Relaxed crystal structures

TiCoZnSb2 (I4/mmm), relaxed in r2SCAN+rVV10:
{"group": "I4/mmm", "cell": {"a": 4.031, "c": 24.386}, "sites": [["Ti", "4c", 0, 0.5, 0], ["Co", "4e", 0, 0, 0.0692], ["Zn", "4d", 0, 0.5, 0.25], ["Sb", "4e", 0, 0, 0.1777], ["Sb", "4e", 0, 0, 0.4163]]}

TiCoZnSb2 (R3m), relaxed in r2SCAN+rVV10:
{"group": "R3m", "cell": {"a": 4.176, "c": 21.072}, "sites": [["Sb", "3a", 0, 0, 0], ["Co", "3a", 0, 0, 0.1206], ["Sb", "3a", 0, 0, 0.493], ["Zn", "3a", 0, 0, 0.6154], ["Ti", "3a", 0, 0, 0.7478]]}

TiCoZnSb2 (R3m), relaxed in r2SCAN+rVV10:
{"group": "R3m", "cell": {"a": 4.157, "c": 19.191}, "sites": [["Sb", "3a", 0, 0, 0], ["Co", "3a", 0, 0, 0.1313], ["Sb", "3a", 0, 0, 0.5013], ["Zn", "3a", 0, 0, 0.2627], ["Ti", "3a", 0, 0, 0.7479]]}

TiCoZnSb2 (Pm), relaxed in r2SCAN+rVV10:
{"group": "Pm", "cell": {"a": 7.119, "b": 4.209, "c": 53.538, "beta": 89.11}, "sites": [["Sb", "1a", 0, 0, 0], ["Sb", "1b", 0.4678, 0.5, 0.0024], ["Sb", "1a", 0.6492, 0, 0.0634], ["Sb", "1b", 0.1476, 0.5, 0.0634], ["Sb", "1a", 0.3097, 0, 0.1259], ["Sb", "1b", 0.8096, 0.5, 0.126], ["Sb", "1a", 0.9706, 0, 0.1885], ["Sb", "1b", 0.4706, 0.5, 0.1885], ["Sb", "1a", 0.6315, 0, 0.251], ["Sb", "1b", 0.1315, 0.5, 0.251], ["Sb", "1a", 0.2924, 0, 0.3136], ["Sb", "1b", 0.7925, 0.5, 0.3136], ["Sb", "1a", 0.953, 0, 0.3761], ["Sb", "1b", 0.4537, 0.5, 0.3761], ["Sb", "1a", 0.6135, 0, 0.4396], ["Sb", "1b", 0.115, 0.5, 0.4376], ["Sb", "1a", 0.2687, 0, 0.5027], ["Sb", "1b", 0.7807, 0.5, 0.4971], ["Ti", "1a", 0.3178, 0, 0.0319], ["Ti", "1b", 0.8187, 0.5, 0.0316], ["Ti", "1a", 0.9801, 0, 0.0948], ["Ti", "1b", 0.4807, 0.5, 0.0948], ["Ti", "1a", 0.6412, 0, 0.1574], ["Ti", "1b", 0.1412, 0.5, 0.1573], ["Ti", "1a", 0.3021, 0, 0.2199], ["Ti", "1b", 0.8022, 0.5, 0.2199], ["Ti", "1a", 0.9631, 0, 0.2824], ["Ti", "1b", 0.463, 0.5, 0.2824], ["Ti", "1a", 0.6242, 0, 0.3449], ["Ti", "1b", 0.1238, 0.5, 0.345], ["Ti", "1a", 0.2869, 0, 0.4075], ["Ti", "1b", 0.783, 0.5, 0.4076], ["Ti", "1a", 0.9568, 0, 0.4695], ["Ti", "1b", 0.435, 0.5, 0.4711], ["Co", "1a", 0.9845, 0, 0.0478], ["Co", "1b", 0.4882, 0.5, 0.0493], ["Co", "1a", 0.6476, 0, 0.1106], ["Co", "1b", 0.1463, 0.5, 0.1105], ["Co", "1a", 0.3079, 0, 0.1731], ["Co", "1b", 0.8079, 0.5, 0.1732], ["Co", "1a", 0.9688, 0, 0.2357], ["Co", "1b", 0.4688, 0.5, 0.2357], ["Co", "1a", 0.6297, 0, 0.2982], ["Co", "1b", 0.1298, 0.5, 0.2982], ["Co", "1a", 0.291, 0, 0.3608], ["Co", "1b", 0.7904, 0.5, 0.3607], ["Co", "1a", 0.9502, 0, 0.4231], ["Co", "1b", 0.453, 0.5, 0.4234], ["Co", "1a", 0.6122, 0, 0.4875], ["Co", "1b", 0.1116, 0.5, 0.4837], ["Zn", "1a", 0.7133, 0, 0.532], ["Zn", "1a", 0.1271, 0, 0.5481], ["Sb", "1a", 0.3759, 0, 0.5833], ["Zn", "1b", 0.5794, 0.5, 0.5884], ["Zn", "1b", 0.9047, 0.5, 0.6096], ["Sb", "1b", 0.6071, 0.5, 0.6421], ["Sb", "1b", 0.8812, 0.5, 0.5578], ["Zn", "1a", 0.4049, 0, 0.6503], ["Zn", "1a", 0.0806, 0, 0.6724], ["Sb", "1a", 0.3723, 0, 0.7037], ["Sb", "1a", 0.0974, 0, 0.6211], ["Zn", "1b", 0.5721, 0.5, 0.7113], ["Zn", "1b", 0.8896, 0.5, 0.7334], ["Sb", "1b", 0.585, 0.5, 0.7641], ["Sb", "1b", 0.8776, 0.5, 0.6809], ["Zn", "1a", 0.3841, 0, 0.7729], ["Zn", "1a", 0.0604, 0, 0.7944], ["Sb", "1a", 0.3571, 0, 0.8251], ["Sb", "1a", 0.0886, 0, 0.7417], ["Zn", "1b", 0.5578, 0.5, 0.8335], ["Zn", "1b", 0.8725, 0.5, 0.8556], ["Sb", "1b", 0.5628, 0.5, 0.8856], ["Sb", "1b", 0.8587, 0.5, 0.8023], ["Zn", "1a", 0.3608, 0, 0.8968], ["Zn", "1a", 1.0233, 0, 0.9168], ["Sb", "1a", 0.3023, 0, 0.9458], ["Sb", "1a", 0.0739, 0, 0.8633], ["Zn", "1b", 0.8138, 0.5, 0.98], ["Zn", "1b", 0.501, 0.5, 0.9522], ["Sb", "1b", 0.8287, 0.5, 0.9259]]}

TiCoZnSb2 (Pmn21), relaxed in r2SCAN+rVV10:
{"group": "Pmn2_1", "cell": {"a": 4.226, "b": 62.062, "c": 6.005}, "sites": [["Sb", "2a", 0, 0.0163, 0.0033], ["Sb", "2a", 0, 0.9511, 0.0033], ["Sb", "2a", 0, 0.0815, 0.0033], ["Sb", "2a", 0, 0.8859, 0.0033], ["Sb", "2a", 0, 0.1466, 0.0035], ["Sb", "2a", 0, 0.8207, 0.0021], ["Sb", "2a", 0, 0.2115, 0.006], ["Sb", "2a", 0, 0.7547, -0.0106], ["Ti", "2a", 0, 0.0163, 0.5002], ["Ti", "2a", 0, 0.9511, 0.5002], ["Ti", "2a", 0, 0.0815, 0.5002], ["Ti", "2a", 0, 0.8859, 0.5002], ["Ti", "2a", 0, 0.1467, 0.5002], ["Ti", "2a", 0, 0.8208, 0.499], ["Ti", "2a", 0, 0.2119, 0.5044], ["Ti", "2a", 0, 0.7556, 0.4863], ["Co", "2a", 0, 0.9837, 0.747], ["Co", "2a", 0, 0.0489, 0.747], ["Co", "2a", 0, 0.9185, 0.747], ["Co", "2a", 0, 0.114, 0.7469], ["Co", "2a", 0, 0.8533, 0.747], ["Co", "2a", 0, 0.1792, 0.7471], ["Co", "2a", 0, 0.7882, 0.7432], ["Co", "2a", 0, 0.243, 0.7425], ["Sb", "2a", 0, 0.2752, 0.0094], ["Sb", "2a", 0, 0.3109, 0.707], ["Sb", "2a", 0, 0.6655, 0.6972], ["Sb", "2a", 0, 0.6305, 0], ["Sb", "2a", 0, 0.3941, 0.0015], ["Sb", "2a", 0, 0.4288, 0.6984], ["Sb", "2a", 0, 0.5469, 0.6988], ["Sb", "2a", 0, 0.5122, 0.0029], ["Zn", "2a", 0, 0.2736, 0.4745], ["Zn", "2a", 0, 0.3111, 0.2629], ["Zn", "2a", 0, 0.666, 0.2508], ["Zn", "2a", 0, 0.6292, 0.4495], ["Zn", "2a", 0, 0.3927, 0.4498], ["Zn", "2a", 0, 0.4299, 0.2516], ["Zn", "2a", 0, 0.5481, 0.2517], ["Zn", "2a", 0, 0.511, 0.4502]]}

TiCoZnSb2 (P21/m), relaxed in r2SCAN+rVV10:
{"group": "P2_1/m", "cell": {"a": 7.261, "b": 4.211, "c": 14.105, "beta": 100.25}, "sites": [["Sb", "2e", 0.7513, 0.25, -0.0015], ["Co", "2e", 0.4365, 0.25, 0.0546], ["Co", "2e", 0.0642, 0.25, 0.9395], ["Ti", "2e", 0.1223, 0.25, 0.1254], ["Ti", "2e", 0.3696, 0.25, 0.8741], ["Sb", "2e", 0.4991, 0.25, 0.2368], ["Sb", "2e", -0.0019, 0.25, 0.7518], ["Zn", "2e", 0.1979, 0.25, 0.3216], ["Zn", "2e", 0.3117, 0.25, 0.6789], ["Sb", "2e", 0.3656, 0.25, 0.5007]]}

TiCoZnSb2 (Cm), relaxed in r2SCAN+rVV10:
{"group": "Cm", "cell": {"a": 7.328, "b": 4.236, "c": 103.058, "beta": 89.85}, "sites": [["Sb", "2a", 0, 0, 0], ["Sb", "2a", 0.7439, 0, 0.0314], ["Sb", "2a", 0.4111, 0, 0.0635], ["Sb", "2a", 1.0767, 0, 0.0955], ["Sb", "2a", 0.7423, 0, 0.1276], ["Sb", "2a", 0.4079, 0, 0.1596], ["Sb", "2a", 1.0735, 0, 0.1917], ["Sb", "2a", 0.7391, 0, 0.2237], ["Sb", "2a", 0.4047, 0, 0.2558], ["Sb", "2a", 1.0703, 0, 0.2878], ["Sb", "2a", 0.7359, 0, 0.3199], ["Sb", "2a", 0.4015, 0, 0.3519], ["Sb", "2a", 1.0671, 0, 0.384], ["Sb", "2a", 0.7327, 0, 0.416], ["Sb", "2a", 0.3982, 0, 0.4481], ["Sb", "2a", 1.0638, 0, 0.4801], ["Sb", "2a", 0.7294, 0, 0.5125], ["Ti", "2a", 0.4059, 0, 0.0156], ["Ti", "2a", 1.0783, 0, 0.0477], ["Ti", "2a", 0.7439, 0, 0.0797], ["Ti", "2a", 0.4095, 0, 0.1118], ["Ti", "2a", 1.0751, 0, 0.1438], ["Ti", "2a", 0.7407, 0, 0.1759], ["Ti", "2a", 0.4063, 0, 0.2079], ["Ti", "2a", 1.0719, 0, 0.24], ["Ti", "2a", 0.7375, 0, 0.272], ["Ti", "2a", 0.4031, 0, 0.3041], ["Ti", "2a", 1.0687, 0, 0.3361], ["Ti", "2a", 0.7343, 0, 0.3682], ["Ti", "2a", 0.3999, 0, 0.4002], ["Ti", "2a", 1.0655, 0, 0.4323], ["Ti", "2a", 0.731, 0, 0.4644], ["Ti", "2a", 0.3966, 0, 0.4964], ["Co", "2a", 1.0821, 0, 0.024], ["Co", "2a", 0.7448, 0, 0.0559], ["Co", "2a", 0.4104, 0, 0.0879], ["Co", "2a", 1.076, 0, 0.12], ["Co", "2a", 0.7416, 0, 0.152], ["Co", "2a", 0.4072, 0, 0.1841], ["Co", "2a", 1.0728, 0, 0.2161], ["Co", "2a", 0.7384, 0, 0.2482], ["Co", "2a", 0.404, 0, 0.2803], ["Co", "2a", 1.0696, 0, 0.3123], ["Co", "2a", 0.7352, 0, 0.3444], ["Co", "2a", 0.4008, 0, 0.3764], ["Co", "2a", 1.0664, 0, 0.4085], ["Co", "2a", 0.732, 0, 0.4405], ["Co", "2a", 0.3975, 0, 0.4725], ["Co", "2a", 1.0631, 0, 0.5043], ["Zn", "2a", 1.0623, 0, 0.5274], ["Zn", "2a", 0.7274, 0, 0.5416], ["Sb", "2a", 1.0603, 0, 0.5523], ["Sb", "2a", 0.7042, 0, 0.5828], ["Zn", "2a", 0.0364, 0, 0.5906], ["Zn", "2a", 0.7718, 0, 0.6089], ["Sb", "2a", 0.1102, 0, 0.6182], ["Sb", "2a", -0.0036, 0, 0.6443], ["Zn", "2a", 0.3333, 0, 0.6508], ["Zn", "2a", 0.1279, 0, 0.671], ["Sb", "2a", 0.4645, 0, 0.6778], ["Sb", "2a", 0.3452, 0, 0.704], ["Zn", "2a", 0.682, 0, 0.7106], ["Zn", "2a", 0.4781, 0, 0.7309], ["Sb", "2a", 0.8149, 0, 0.7373], ["Sb", "2a", 0.691, 0, 0.7636], ["Zn", "2a", 0.0275, 0, 0.7702], ["Zn", "2a", 0.8221, 0, 0.7904], ["Sb", "2a", 0.1588, 0, 0.7969], ["Sb", "2a", 0.0335, 0, 0.8233], ["Zn", "2a", 0.3701, 0, 0.8298], ["Zn", "2a", 0.1646, 0, 0.85], ["Sb", "2a", 0.5011, 0, 0.8566], ["Sb", "2a", 0.3764, 0, 0.8829], ["Zn", "2a", 0.7133, 0, 0.8894], ["Zn", "2a", 0.5091, 0, 0.9096], ["Sb", "2a", 0.8459, 0, 0.9162], ["Sb", "2a", 0.726, 0, 0.9424], ["Zn", "2a", 0.0632, 0, 0.9495], ["Zn", "2a", 0.8561, 0, 0.9692], ["Sb", "2a", 0.1954, 0, 0.9761]]}

TiCoZnSb2 (Aem2), relaxed in r2SCAN+rVV10:
{"group": "Aem2", "cell": {"a": 53.516, "b": 4.132, "c": 7.205}, "sites": [["Ti", "4c", 0.1093, 0.25, 0], ["Ti", "4c", 0.172, 0.25, 0.3336], ["Ti", "4c", 0.2347, 0.25, 0.6674], ["Ti", "4c", 0.298, 0.25, 0.0011], ["Co", "4c", 0.0938, 0.25, 0.6678], ["Co", "4c", 0.1564, 0.25, -0.0002], ["Co", "4c", 0.2191, 0.25, 0.3335], ["Co", "4c", 0.2815, 0.25, 0.6673], ["Zn", "4c", 0.0468, 0.25, 0.6291], ["Zn", "4c", 0.3505, 0.25, 0.0004], ["Zn", "4c", 0.4172, 0.25, 0.6752], ["Zn", "4c", 0.4851, 0.25, 0.2983], ["Sb", "4c", 0.019, 0.25, 0.9272], ["Sb", "4c", 0.0784, 0.25, 0.3332], ["Sb", "4c", 0.1408, 0.25, 0.6671], ["Sb", "4c", 0.2035, 0.25, 0.0008], ["Sb", "4c", 0.2662, 0.25, 0.3346], ["Sb", "4c", 0.3286, 0.25, 0.6684], ["Sb", "4c", 0.3979, 0.25, 0.006], ["Sb", "4c", 0.4656, 0.25, 0.6306]]}
